Relaxed structures from a DFT study of Zn on Ga's site at the Ga core of the 90° Shockley partial in GaAs (F-43m)

They can include metastable forms and reference structures, such as a clean host or a free molecule. Learned potentials proposed many of the starting structures, and made any amorphous part.

The defect in the dipole's cell (As288Ga287Zn, charge -1), relaxed in r2SCAN:
576
Lattice="19.6274 -19.6999 0.0151 21.968 19.6999 -0.0305 0 0 16.0337" pbc="T T T"
As 20.437 -16.832 0.036
Ga 22.724 -16.003 0.034
As 15.674 -13.549 0.031
As 22.618 -13.547 0.02
Ga 17.991 -12.724 0.029
Ga 24.895 -12.687 0.009
As 10.979 -10.269 0.034
As 17.963 -10.26 0.017
Ga 13.31 -9.433 0.012
Ga 20.28 -9.443 0.011
As 20.316 -6.982 0.002
Ga 15.695 -6.164 0.003
Ga 29.462 -6.241 0
Ga 8.612 -6.109 0.03
As 36.189 -3.734 0.029
As 8.539 -3.644 0.034
Ga 3.826 -2.868 0.034
As 38.167 -0.432 0.016
Ga 1.138 0.411 0.049
Ga 14.355 0.657 0.011
As 35.431 2.805 0.027
As 7.642 2.883 0
Ga 37.734 3.685 0.019
As 30.602 6.093 0.024
As 16.686 6.184 -0.009
As 23.583 6.163 -0.01
Ga 32.945 6.934 0.019
Ga 18.992 6.992 -0.013
Ga 25.92 6.973 -0.003
As 19.013 9.44 -0.004
As 25.953 9.437 0
Ga 14.427 10.233 0.012
Ga 21.316 10.266 -0.008
Ga 28.281 10.26 0.015
As 14.393 12.665 0.048
As 21.28 12.719 -0.004
As 28.261 12.73 0.005
Ga 16.664 13.525 0.003
Ga 23.586 13.543 -0.003
As 23.487 15.997 -0.004
Ga 18.825 16.816 0.004
Ga 31.743 -2.998 0.103
As 3.489 -0.416 0.108
Ga 35.803 0.327 0.088
Ga 8.096 0.418 0.083
Ga 30.6 3.602 0.062
As 32.218 -0.684 0.423
Zn 11.075 0.659 1.763
As 12.205 -3.597 1.881
As 28.745 -0.48 1.937
Ga 24.325 0.421 1.922
As 16.98 -16.831 2.042
Ga 19.278 -15.999 2.039
As 19.169 -13.542 2.028
As 26.046 -13.502 1.998
Ga 14.466 -12.764 2.037
Ga 21.47 -12.722 2.022
As 14.463 -10.276 2.023
As 21.433 -10.266 2.012
As 28.301 -10.237 1.985
Ga 30.615 -9.485 1.992
Ga 9.815 -9.408 2.04
Ga 16.795 -9.447 2.023
Ga 23.732 -9.436 2.008
As 30.608 -7.065 1.989
As 16.835 -6.975 2.021
As 23.756 -6.985 2
As 9.821 -6.914 2.032
Ga 19.17 -6.161 2.008
Ga 26.06 -6.172 1.991
Ga 12.166 -6.08 1.962
As 5.047 -3.664 2.045
As 19.297 -3.698 2.007
As 26.148 -3.721 1.986
Ga 14.62 -2.872 1.962
Ga 21.636 -2.862 1.989
Ga 28.454 -2.932 1.98
Ga 35.094 -2.831 2.041
As 15.055 -0.42 2.036
As 21.96 -0.413 1.974
Ga 17.422 0.424 1.986
Ga 39.301 0.411 2.006
As 4.249 2.87 2.021
As 17.683 2.873 1.988
As 24.634 2.869 1.974
As 10.893 3.03 1.958
Ga 34.181 3.527 2.045
Ga 20.008 3.704 1.984
Ga 27.019 3.656 1.982
Ga 6.498 3.757 1.984
Ga 13.16 3.803 2.028
As 34.104 6.046 2.017
As 27.09 6.13 1.994
As 13.258 6.226 1.992
As 20.116 6.158 1.991
Ga 29.443 6.928 2.036
Ga 8.693 7.038 1.955
Ga 15.56 6.994 2.003
Ga 22.434 6.989 1.993
As 15.573 9.428 2.01
As 22.47 9.446 1.998
As 29.461 9.419 2.018
Ga 17.863 10.259 2
Ga 24.789 10.272 2.001
As 17.824 12.704 2.001
As 24.768 12.734 2.004
Ga 20.113 13.532 2
Ga 27.088 13.572 2.011
As 20.009 15.979 1.996
Ga 22.289 16.813 1.996
As 21.996 19.27 2.005
Ga 32.884 -6.223 2.08
As 32.855 -3.802 2.126
Ga 7.369 -2.783 2.078
As 34.646 -0.446 2.076
Ga 4.706 0.427 2.082
As 31.726 2.73 2.092
As 7.119 -0.319 2.211
Ga 31.058 0.325 2.265
As 11.715 -0.416 3.801
Ga 27.64 0.389 3.901
Ga 35.964 0.375 3.909
As 20.443 -16.83 4.042
Ga 22.73 -16 4.042
As 15.689 -13.544 4.035
As 22.619 -13.547 4.027
Ga 18.003 -12.721 4.03
Ga 24.906 -12.718 4.017
As 10.979 -10.276 4.038
As 17.972 -10.262 4.022
As 24.863 -10.272 4.008
Ga 27.154 -9.46 3.994
Ga 13.301 -9.407 4.019
Ga 20.287 -9.443 4.015
As 20.321 -6.985 4.007
As 27.156 -7.031 3.994
As 13.317 -6.915 3.999
Ga 29.466 -6.311 3.988
Ga 22.633 -6.154 4.001
Ga 15.667 -6.12 4.017
Ga 8.667 -6.023 4.045
As 29.471 -3.902 3.969
As 22.749 -3.7 3.992
As 36.241 -3.739 4.013
As 15.755 -3.643 4.016
Ga 3.796 -2.877 4.036
Ga 18.138 -2.858 3.998
Ga 25.065 -2.876 3.985
Ga 11.163 -2.805 3.964
As 3.487 -0.419 4.032
As 18.453 -0.408 4.03
As 25.332 -0.425 3.966
As 38.29 -0.43 4.047
Ga 1.158 0.416 4.02
Ga 20.825 0.425 3.984
As 28.152 2.816 4.007
As 35.461 2.824 4.041
As 14.273 2.882 3.982
As 21.135 2.873 3.984
As 7.565 3.008 4.024
Ga 16.575 3.699 4
Ga 23.48 3.701 3.977
Ga 37.758 3.696 4.013
Ga 9.821 3.878 3.982
As 16.673 6.149 4.001
As 23.589 6.163 3.99
As 9.827 6.291 3.97
Ga 32.945 6.926 4.017
Ga 12.13 7.035 3.998
Ga 18.977 6.975 3.997
Ga 25.926 6.981 3.992
As 19.006 9.425 3.999
As 12.132 9.458 3.997
As 25.967 9.452 4.001
Ga 14.436 10.232 4.018
Ga 21.308 10.257 4.003
Ga 28.3 10.289 4.013
As 14.42 12.658 4.04
As 21.273 12.71 4.004
As 28.303 12.775 4.011
Ga 16.69 13.522 4.012
Ga 23.576 13.534 4.006
As 23.468 15.987 4.004
Ga 18.875 16.815 4.012
As 8.689 -3.515 4.057
Ga 31.7 -3.031 4.146
Ga 13.98 0.434 4.075
Ga 30.595 3.569 4.09
As 30.602 6.07 4.06
Ga 8.088 0.625 4.342
As 31.227 -0.63 4.627
Ga 10.296 0.61 5.447
As 28.906 -0.603 5.732
Ga 28.444 -2.995 5.95
As 34.897 -0.452 5.936
As 10.925 2.949 5.93
As 19.169 -13.542 6.038
As 26.038 -13.495 6.04
Ga 14.51 -12.716 6.034
Ga 21.471 -12.723 6.033
As 21.432 -10.266 6.021
As 14.483 -10.245 6.02
As 28.302 -10.228 6.006
Ga 30.61 -9.461 6.017
Ga 9.815 -9.41 6.04
Ga 16.81 -9.431 6.02
Ga 23.732 -9.437 6.01
As 16.846 -6.967 6.006
As 23.756 -6.987 6.005
As 30.61 -7.035 6.015
As 9.823 -6.918 6.044
Ga 19.177 -6.155 6.006
Ga 26.061 -6.184 5.997
Ga 12.17 -6.082 6.03
As 5 -3.705 6.036
As 19.298 -3.697 5.991
As 26.139 -3.741 5.991
As 12.223 -3.598 6.037
Ga 21.634 -2.863 5.991
Ga 35.107 -2.914 6.01
Ga 7.301 -2.818 6.04
As 21.941 -0.414 5.981
Ga 24.267 0.438 5.969
Ga 39.382 0.425 6.029
As 4.226 2.875 6.042
As 17.689 2.867 6
As 24.611 2.881 5.989
Ga 13.21 3.742 5.992
Ga 20.009 3.696 5.991
Ga 26.981 3.692 5.979
Ga 34.265 3.677 6.038
Ga 6.482 3.764 6.047
As 34.157 6.143 6.026
As 13.252 6.184 5.987
As 20.118 6.154 5.999
As 27.075 6.154 6.003
Ga 8.691 7.043 5.987
Ga 15.551 6.981 6.007
Ga 22.434 6.979 5.996
Ga 29.427 6.953 6.033
As 15.572 9.419 6.017
As 22.467 9.435 6.004
As 29.455 9.435 6.022
Ga 17.868 10.242 6.005
Ga 24.784 10.254 6.006
As 17.84 12.683 6.004
As 24.751 12.712 6.009
Ga 20.125 13.53 6.015
Ga 27.066 13.54 6.01
As 20.028 15.979 6.017
Ga 22.309 16.82 6.02
As 22.081 19.284 6.037
As 16.981 -16.828 6.055
Ga 19.281 -16 6.051
Ga 32.908 -6.258 6.061
As 32.883 -3.831 6.107
Ga 14.622 -2.793 6.052
As 6.755 -0.406 6.125
Ga 4.477 0.412 6.089
Ga 17.308 0.424 6.054
As 31.932 2.801 6.113
As 14.922 -0.338 6.178
Ga 32.633 0.413 6.337
As 10.172 -0.396 7.712
Ga 27.872 0.408 7.832
Ga 10.808 -2.787 7.936
As 25.469 -0.415 7.905
Ga 35.95 0.371 7.94
Ga 9.859 3.79 7.949
As 15.682 -13.541 8.046
As 22.622 -13.536 8.04
Ga 18 -12.72 8.042
Ga 24.898 -12.67 8.03
As 10.979 -10.263 8.05
As 17.967 -10.257 8.029
As 24.875 -10.227 8.019
Ga 13.312 -9.435 8.029
Ga 20.285 -9.438 8.024
Ga 27.174 -9.411 8.006
As 13.354 -6.961 8.007
As 20.319 -6.978 8.013
As 27.199 -6.969 8.006
Ga 15.697 -6.151 8.015
Ga 22.635 -6.15 8.007
Ga 29.509 -6.186 8.013
Ga 8.593 -6.127 8.048
As 36.235 -3.781 8.009
As 15.824 -3.692 8
As 22.754 -3.691 7.995
As 29.567 -3.734 7.995
Ga 18.18 -2.872 8.003
Ga 25.075 -2.856 7.982
As 18.529 -0.426 7.987
As 38.266 -0.433 8.02
Ga 20.847 0.427 7.98
As 28.184 2.849 7.957
As 35.456 2.815 8.041
As 7.623 2.882 8.022
As 21.138 2.876 7.997
As 14.359 3.007 8.002
Ga 23.475 3.709 7.994
Ga 37.764 3.697 8.034
Ga 16.638 3.766 8.002
As 30.603 6.092 8.032
As 9.832 6.222 7.971
As 16.709 6.198 8.008
As 23.58 6.163 8.006
Ga 32.941 6.945 8.024
Ga 12.129 7.001 7.988
Ga 19.004 7.005 8.006
Ga 25.915 6.971 8.011
As 12.131 9.427 7.992
As 19.021 9.449 8.014
As 25.946 9.432 8.016
Ga 14.43 10.222 8.024
Ga 21.323 10.267 8.013
Ga 28.274 10.252 8.027
As 21.285 12.717 8.02
As 28.246 12.717 8.021
Ga 16.693 13.483 8.006
Ga 23.588 13.538 8.02
As 23.485 15.991 8.026
Ga 18.862 16.802 8.018
As 20.438 -16.829 8.063
Ga 22.719 -15.994 8.056
As 8.501 -3.669 8.055
Ga 3.819 -2.873 8.061
As 3.492 -0.42 8.148
Ga 1.165 0.416 8.106
Ga 7.887 0.399 8.119
Ga 30.604 3.6 8.059
As 14.407 12.655 8.055
Ga 31.887 -3.008 8.169
Ga 13.87 0.627 8.259
As 32.454 -0.621 8.644
Ga 11.641 0.624 9.336
As 34.701 -0.605 9.803
As 12.24 -3.577 9.881
As 28.753 -0.465 9.902
Ga 24.328 0.428 9.927
As 10.966 2.944 9.927
As 19.168 -13.539 10.048
As 26.041 -13.502 10.017
Ga 14.468 -12.763 10.05
Ga 21.47 -12.717 10.041
As 14.465 -10.278 10.039
As 21.434 -10.26 10.028
As 28.298 -10.242 10.001
Ga 16.797 -9.45 10.035
Ga 30.609 -9.493 10.005
Ga 23.733 -9.427 10.024
As 30.602 -7.072 10.005
As 16.84 -6.98 10.027
As 23.761 -6.975 10.013
As 9.829 -6.906 10.045
Ga 19.173 -6.162 10.019
Ga 26.066 -6.157 10.004
Ga 12.176 -6.064 9.972
As 19.302 -3.7 10.012
As 26.156 -3.705 9.989
Ga 35.107 -3.02 10.027
Ga 21.638 -2.859 9.998
Ga 28.467 -2.922 9.991
Ga 14.676 -2.819 9.981
As 15.219 -0.406 10.02
As 21.974 -0.411 9.972
Ga 17.502 0.42 10.012
Ga 39.289 0.42 10.05
As 4.238 2.869 10.044
As 17.718 2.876 10.002
As 24.635 2.874 9.988
Ga 34.155 3.553 10.032
Ga 20.023 3.709 10.006
Ga 27.018 3.658 9.995
Ga 6.484 3.757 9.997
Ga 13.204 3.839 9.969
As 27.09 6.132 10.008
As 34.099 6.061 10.023
As 20.126 6.163 10.011
As 13.269 6.252 10.008
Ga 29.44 6.936 10.043
Ga 8.691 7.031 9.965
Ga 15.574 7.001 10.011
Ga 22.44 6.99 10.013
As 15.581 9.432 10.026
As 22.473 9.446 10.02
As 29.462 9.426 10.03
Ga 17.87 10.259 10.021
Ga 24.79 10.267 10.022
As 17.829 12.702 10.029
As 24.765 12.727 10.027
Ga 20.117 13.53 10.024
Ga 27.083 13.561 10.033
As 20.009 15.98 10.028
Ga 22.29 16.815 10.028
As 16.987 -16.825 10.065
Ga 19.287 -15.993 10.065
Ga 9.817 -9.4 10.055
Ga 32.893 -6.298 10.101
As 5.033 -3.678 10.07
Ga 7.349 -2.801 10.105
Ga 4.665 0.422 10.135
As 31.702 2.761 10.115
As 21.989 19.273 10.054
As 32.857 -3.877 10.195
As 7.039 -0.347 10.267
Ga 31.025 0.369 10.342
As 11.773 -0.359 11.653
Ga 11.195 -2.757 11.939
Ga 27.657 0.382 11.906
Ga 9.838 3.828 11.942
As 22.615 -13.548 12.047
Ga 17.991 -12.731 12.048
Ga 24.902 -12.719 12.034
As 17.965 -10.269 12.038
As 24.857 -10.273 12.025
Ga 27.149 -9.463 12.008
Ga 13.302 -9.406 12.033
Ga 20.281 -9.447 12.032
As 20.318 -6.987 12.022
As 27.147 -7.034 12.007
As 13.323 -6.915 12.007
Ga 29.459 -6.324 12.008
Ga 22.63 -6.154 12.015
Ga 15.68 -6.137 12.027
As 29.449 -3.914 11.981
As 15.786 -3.669 12.017
As 22.746 -3.697 12.002
Ga 18.166 -2.867 12.016
Ga 25.061 -2.869 11.991
As 18.561 -0.423 12.029
As 25.339 -0.419 11.972
As 38.079 -0.433 11.985
Ga 14.062 0.423 11.975
Ga 20.898 0.425 12.009
Ga 35.68 0.392 12.002
As 28.148 2.816 12.022
As 35.41 2.845 12.032
As 14.29 2.885 11.952
As 21.153 2.877 12.007
As 7.572 2.992 12.022
Ga 16.585 3.703 11.995
Ga 23.493 3.704 12.001
Ga 37.746 3.682 12.026
As 16.681 6.153 12.014
As 23.598 6.165 12.011
As 9.837 6.253 11.957
Ga 32.94 6.93 12.035
Ga 12.127 7.034 12.004
Ga 18.982 6.98 12.014
Ga 25.934 6.982 12.012
As 19.007 9.43 12.023
As 12.125 9.454 12.012
As 25.973 9.452 12.02
Ga 14.437 10.208 12.037
Ga 21.31 10.259 12.023
Ga 28.306 10.293 12.03
As 21.272 12.712 12.03
As 28.313 12.779 12.028
Ga 16.678 13.508 12.04
Ga 23.576 13.534 12.028
As 23.467 15.988 12.032
Ga 18.839 16.816 12.025
As 20.444 -16.831 12.069
Ga 22.731 -16 12.065
As 15.671 -13.556 12.052
As 10.979 -10.272 12.053
Ga 8.679 -6.012 12.056
As 36.212 -3.745 12.073
As 8.712 -3.502 12.064
Ga 3.796 -2.878 12.064
As 3.481 -0.42 12.098
Ga 1.144 0.413 12.074
Ga 30.571 3.608 12.114
As 30.592 6.096 12.072
As 14.417 12.628 12.073
Ga 31.672 -3.046 12.186
Ga 8.091 0.607 12.331
As 31.142 -0.643 12.604
Ga 10.344 0.644 13.332
As 28.867 -0.637 13.759
As 10.914 2.969 13.933
Ga 13.188 3.748 13.922
As 21.422 -10.273 14.039
As 14.48 -10.247 14.036
As 28.298 -10.245 14.011
Ga 30.603 -9.476 14.033
Ga 16.809 -9.438 14.04
Ga 23.722 -9.446 14.027
As 30.591 -7.055 14.035
As 16.847 -6.975 14.026
As 23.742 -6.996 14.021
Ga 19.18 -6.162 14.026
Ga 26.046 -6.198 14.014
Ga 12.176 -6.075 14.03
As 26.105 -3.754 14.002
As 19.309 -3.703 14.016
As 12.229 -3.585 14.028
Ga 28.408 -3.034 13.971
Ga 21.647 -2.864 14.013
As 15.058 -0.42 14.028
As 21.974 -0.416 14.02
As 34.715 -0.449 14.044
Ga 17.436 0.426 14.021
Ga 24.301 0.432 14.003
Ga 39.222 0.405 14.023
As 17.689 2.875 14.01
As 24.619 2.879 14.013
Ga 20.018 3.701 14.01
Ga 26.987 3.686 14.006
As 34.15 6.137 14.041
As 13.252 6.186 13.996
As 20.121 6.156 14.016
As 27.08 6.151 14.024
Ga 8.696 7.026 13.976
Ga 15.551 6.98 14.015
Ga 22.44 6.981 14.015
As 15.57 9.416 14.043
As 22.471 9.437 14.023
As 29.458 9.442 14.042
Ga 17.861 10.25 14.027
Ga 24.79 10.257 14.024
As 17.824 12.696 14.041
As 24.76 12.716 14.027
Ga 20.108 13.54 14.03
Ga 27.078 13.546 14.026
As 20.001 15.994 14.034
Ga 22.286 16.825 14.033
As 21.971 19.283 14.032
As 16.955 -16.833 14.068
Ga 19.265 -16.009 14.066
As 19.155 -13.551 14.057
As 26.042 -13.502 14.051
Ga 14.501 -12.72 14.057
Ga 21.46 -12.731 14.051
Ga 9.82 -9.408 14.059
As 9.831 -6.912 14.057
Ga 32.887 -6.276 14.08
As 32.835 -3.861 14.136
As 5.022 -3.698 14.052
Ga 14.641 -2.874 14.05
Ga 35.037 -2.9 14.064
Ga 7.332 -2.817 14.054
Ga 4.541 0.419 14.126
As 31.886 2.837 14.116
As 4.247 2.875 14.057
Ga 34.228 3.667 14.073
Ga 6.504 3.759 14.052
Ga 29.428 6.961 14.06
As 6.845 -0.399 14.181
Ga 32.385 0.427 14.366
As 10.521 -0.315 15.678
Ga 10.849 -2.747 15.946
As 25.491 -0.424 15.944
Ga 27.899 0.396 15.885
As 24.86 -10.248 16.034
Ga 27.158 -9.446 16.017
As 13.347 -6.956 16.021
As 27.163 -7.013 16.02
Ga 22.633 -6.155 16.029
As 29.479 -3.818 16.009
As 15.825 -3.701 16.029
As 22.753 -3.695 16.021
Ga 18.185 -2.879 16.024
Ga 25.077 -2.863 16.011
As 18.519 -0.43 16.024
Ga 20.852 0.424 16.012
As 28.188 2.843 15.985
As 21.135 2.872 16.017
As 14.266 3.038 16.008
Ga 16.618 3.747 16.015
Ga 23.477 3.707 16.016
Ga 9.853 3.83 15.962
As 9.831 6.25 15.979
Ga 12.132 7 16.004
As 12.133 9.425 16.011
